Relaxed structures: I-42d ZnSiAs2(110) on Pnma GdGaO3(001)

2 cells of ZnSiAs2(110) on 2 of GdGaO3(001), with [1-10] along [010]; the film is strained by +1.4% and −4.2% in the plane and +0.2% along its normal. The learned potential PET-MAD placed the film on the substrate, for up to three pairs of terminations. DFT then relaxed up to 6 Å on each side of the interface, with the rest of the substrate held and the rest of the film rigid, and the same atoms of each slab alone.

The interface (48 As, 28 Ga, 28 Gd, 84 O, 24 Si and 24 Zn atoms), relaxed in r2SCAN+rVV10:
236
Lattice="0 7.5784 0 -11.0569 0 0 0 0 56" pbc="T T F"
O -9.226 0.176 7.267
O -3.697 0.176 7.267
O -9.224 3.613 7.263
O -3.696 3.613 7.263
O -10.937 5.685 7.681
O -5.408 5.685 7.681
Gd -8.132 1.897 8.037
Gd -2.604 1.897 8.037
Gd -8.627 5.685 8.071
Gd -3.099 5.685 8.071
Ga -10.892 3.82 8.167
Ga -5.363 3.82 8.167
Ga -10.892 7.55 8.17
Ga -5.364 7.55 8.17
O -5.84 1.896 8.351
O -0.311 1.896 8.351
O -7.155 4.176 9.117
O -1.626 4.176 9.117
O -7.153 7.19 9.118
O -1.625 7.19 9.118
O -9.982 4.144 9.827
O -4.454 4.144 9.827
O -9.979 7.218 9.826
O -4.451 7.218 9.826
O -8.519 1.894 10.18
O -2.99 1.894 10.18
Gd -5.903 5.683 10.605
Gd -0.374 5.683 10.605
Ga -8.279 3.797 10.726
Ga -2.75 3.797 10.726
Ga -8.278 7.571 10.726
Ga -2.749 7.571 10.726
Gd -10.713 1.895 10.836
Gd -5.185 1.895 10.836
O -8.082 5.684 11.287
O -2.554 5.684 11.287
O -6.648 0.439 11.782
O -1.12 0.439 11.782
O -6.649 3.35 11.782
O -1.121 3.35 11.782
O -9.398 0.392 12.317
O -3.869 0.392 12.317
O -9.398 3.397 12.317
O -3.869 3.397 12.317
O -10.891 5.684 12.837
O -5.362 5.684 12.837
Gd -7.945 1.895 13.276
Gd -2.416 1.895 13.276
Ga -5.529 0 13.365
Ga 0 0 13.365
Ga -5.529 3.789 13.365
Ga 0 3.789 13.365
Gd -8.641 5.684 13.453
Gd -3.112 5.684 13.453
O -5.694 1.895 13.892
O -0.166 1.895 13.892
O -7.188 4.181 14.412
O -1.659 4.181 14.412
O -7.188 7.186 14.412
O -1.659 7.186 14.412
O -9.952 4.181 14.96
O -4.423 4.181 14.96
O -9.952 7.186 14.96
O -4.423 7.186 14.96
O -8.459 1.895 15.48
O -2.93 1.895 15.48
Gd -5.876 5.684 15.919
Gd -0.348 5.684 15.919
Ga -8.293 0 16.007
Ga -2.764 0 16.007
Ga -8.293 3.789 16.007
Ga -2.764 3.789 16.007
Gd -10.709 1.895 16.096
Gd -5.181 1.895 16.096
O -8.127 5.684 16.535
O -2.598 5.684 16.535
O -6.634 0.392 17.055
O -1.105 0.392 17.055
O -6.634 3.397 17.055
O -1.105 3.397 17.055
O -9.398 0.392 17.602
O -3.869 0.392 17.602
O -9.398 3.397 17.602
O -3.869 3.397 17.602
O -10.891 5.684 18.122
O -5.362 5.684 18.122
Ga -5.529 0 18.65
Ga 0 0 18.65
Gd -7.945 1.895 18.562
Gd -2.416 1.895 18.562
Ga -5.529 3.789 18.65
Ga 0 3.789 18.65
Gd -8.641 5.684 18.738
Gd -3.112 5.684 18.738
O -5.694 1.895 19.177
O -0.166 1.895 19.177
O -7.203 4.165 19.633
O -7.21 7.207 19.617
O -1.664 4.168 19.651
O -1.657 7.195 19.673
O -4.369 4.158 20.231
O -4.366 7.2 20.234
O -9.928 4.137 20.268
O -9.933 7.237 20.268
O -8.431 1.901 20.847
O -2.954 1.884 20.84
Gd -5.874 5.68 21.116
Gd -0.356 5.683 21.127
Ga -8.242 0.004 21.285
Ga -8.262 3.795 21.311
Ga -2.741 3.779 21.285
Ga -2.762 7.573 21.312
Gd -10.691 1.888 21.392
Gd -5.215 1.899 21.402
O -8.157 5.693 21.746
O -2.603 5.675 21.802
O -6.474 0.12 22.075
O -6.508 3.68 22.115
O -1.061 0.249 22.229
O -1.008 3.537 22.161
O -3.742 3.458 23.044
O -9.216 0.303 23.056
O -3.743 0.304 23.128
O -9.195 3.504 23.129
O -10.759 5.704 23.365
O -5.231 5.656 23.483
Ga -5.545 3.756 23.739
Ga -5.587 0.007 23.76
O -5.935 1.904 23.78
Ga 0 3.832 23.776
Ga -11.02 7.562 23.753
O -0.097 1.892 23.963
Gd -8.362 5.699 23.999
Gd -2.92 5.653 24.033
Gd -2.393 1.945 24.13
Gd -8.129 1.825 24.362
O -1.552 4.002 24.884
O -7.087 7.358 24.914
O -1.397 7.418 25.14
O -6.929 3.981 25.163
As -4.536 1.985 26.383
As -10.023 5.722 26.442
As -10.145 1.817 26.625
Si -6.003 3.786 26.598
As -4.56 5.655 26.599
Si -0.494 7.426 26.601
Zn -5.999 0.055 26.686
Zn -0.499 3.877 26.684
Zn -3.401 1.905 28.507
As -7.418 3.757 28.487
As -1.901 7.575 28.479
As -7.428 0.023 28.628
Si -8.842 1.89 28.587
As -1.911 3.805 28.629
Zn -8.864 5.672 28.557
Si -3.286 5.697 28.574
Zn -0.563 0.009 30.523
As -10.181 1.931 30.519
Zn -6.084 3.785 30.528
Si -0.534 3.789 30.547
As -4.651 5.713 30.497
Si -6.058 7.575 30.547
As -4.65 1.857 30.589
As -10.187 5.656 30.589
Zn -8.835 1.894 32.518
Si -3.302 1.898 32.525
As -1.883 3.752 32.475
Si -8.83 5.687 32.525
Zn -3.306 5.683 32.518
As -7.411 7.541 32.475
As -1.891 0.042 32.57
As -7.42 3.831 32.57
Si -0.537 0.002 34.502
As -4.657 1.934 34.455
Si -6.066 3.792 34.502
Zn -0.541 3.787 34.506
As -10.185 5.723 34.455
Zn -6.069 7.576 34.506
As -10.174 1.857 34.551
As -4.646 5.646 34.551
As -7.411 3.752 36.438
As -1.883 7.541 36.438
As -7.42 0.042 36.533
Si -8.83 1.898 36.488
Zn -3.306 1.894 36.481
As -1.891 3.831 36.533
Zn -8.835 5.683 36.481
Si -3.302 5.687 36.488
As -10.185 1.934 38.418
As -4.657 5.723 38.418
Si -6.066 0.002 38.465
As -4.646 1.857 38.514
Zn -6.069 3.787 38.469
Si -0.537 3.792 38.465
As -10.174 5.646 38.514
Zn -0.541 7.576 38.469
Zn -8.835 1.894 40.444
As -1.883 3.752 40.401
Zn -3.306 5.683 40.444
As -7.411 7.541 40.401
As -1.891 0.042 40.496
Si -3.302 1.898 40.451
As -7.42 3.831 40.496
Si -8.83 5.687 40.451
Si -0.537 0.002 42.429
As -4.657 1.934 42.381
Si -6.066 3.792 42.429
Zn -0.541 3.787 42.432
As -10.185 5.723 42.381
Zn -6.069 7.576 42.432
As -10.174 1.857 42.477
As -4.646 5.646 42.477
Si -8.828 1.88 44.397
Zn -3.296 1.914 44.384
As -7.415 3.748 44.39
Zn -8.825 5.703 44.384
Si -3.299 5.669 44.397
As -1.887 7.537 44.39
As -7.382 0.043 44.453
As -1.853 3.833 44.453
As -10.21 1.903 46.304
As -4.681 5.693 46.304
Si -6.023 0.031 46.415
As -4.625 1.919 46.447
Si -0.495 3.82 46.415
As -10.153 5.708 46.447
Zn -0.649 0.014 46.536
Zn -6.178 3.803 46.536
Si -2.815 1.774 47.924
Zn -8.464 1.955 47.926
Si -8.343 5.564 47.924
Zn -2.935 5.744 47.926
As -1.683 3.727 48.449
As -7.211 7.516 48.449
As -1.737 0.023 48.79
As -7.266 3.812 48.79

The strained slab of I-42d ZnSiAs2(110) alone (48 As, 24 Si and 24 Zn atoms), relaxed in r2SCAN+rVV10:
96
Lattice="0 7.5784 0 -11.0569 0 0 0 0 35.84" pbc="T T F"
As -4.479 1.911 6.597
As -10.008 5.701 6.597
As -9.956 1.797 6.94
As -4.428 5.586 6.939
Zn -5.655 0.039 7.469
Si -5.576 3.64 7.485
Zn -0.127 3.829 7.469
Si -0.048 7.43 7.485
As -1.867 0.019 8.939
Zn -3.41 1.915 8.864
As -7.396 3.809 8.939
Zn -8.938 5.704 8.864
Si -8.768 1.904 8.972
Si -3.241 5.693 8.972
As -1.887 3.784 9.084
As -7.415 7.574 9.084
As -10.121 1.924 10.927
As -4.593 5.713 10.927
Zn -0.517 0.013 11
As -4.636 1.839 11.009
Zn -6.045 3.802 11
Si -0.513 3.755 11.001
As -10.165 5.629 11.01
Si -6.041 7.544 11.001
As -1.865 3.736 12.918
As -7.394 7.525 12.918
As -1.874 0.026 13.014
Zn -8.817 1.878 12.961
Si -3.284 1.882 12.969
As -7.402 3.815 13.014
Si -8.812 5.671 12.969
Zn -3.288 5.667 12.961
As -4.639 1.917 14.898
Si -6.048 3.775 14.946
Zn -0.523 3.77 14.95
As -10.168 5.707 14.898
Zn -6.052 7.56 14.95
Si -0.52 7.565 14.946
As -10.157 1.841 14.994
As -4.628 5.63 14.994
Si -8.812 1.882 16.932
Zn -3.288 1.878 16.924
As -7.394 3.736 16.881
Zn -8.817 5.667 16.924
Si -3.284 5.671 16.932
As -1.865 7.525 16.881
As -7.402 0.026 16.977
As -1.874 3.815 16.977
As -10.168 1.917 18.861
Zn -6.052 3.77 18.913
Si -0.52 3.775 18.909
As -4.639 5.707 18.861
Si -6.048 7.565 18.909
Zn -0.523 7.56 18.913
As -4.628 1.841 18.957
As -10.157 5.63 18.957
As -1.865 3.736 20.845
As -7.394 7.525 20.845
As -1.874 0.026 20.94
Zn -8.817 1.878 20.887
Si -3.284 1.882 20.895
As -7.402 3.815 20.94
Si -8.812 5.671 20.895
Zn -3.288 5.667 20.887
As -4.639 1.917 22.824
As -10.168 5.707 22.824
As -10.157 1.841 22.92
Si -6.048 3.775 22.872
Zn -0.523 3.77 22.876
As -4.628 5.63 22.92
Zn -6.052 7.56 22.876
Si -0.52 7.565 22.872
Si -8.81 1.864 24.84
Zn -3.278 1.898 24.828
As -7.398 3.732 24.834
Zn -8.807 5.687 24.828
Si -3.281 5.653 24.84
As -1.869 7.521 24.834
As -7.364 0.027 24.897
As -1.836 3.817 24.897
As -10.192 1.887 26.748
As -4.663 5.677 26.748
Si -6.005 0.015 26.859
As -4.607 1.903 26.891
Si -0.477 3.804 26.859
As -10.136 5.692 26.891
Zn -6.16 3.787 26.98
Zn -0.632 7.576 26.98
Si -2.797 1.758 28.367
Zn -8.446 1.939 28.369
Si -8.325 5.547 28.367
Zn -2.918 5.728 28.369
As -1.665 3.711 28.893
As -7.193 7.5 28.893
As -1.72 0.007 29.233
As -7.248 3.796 29.233
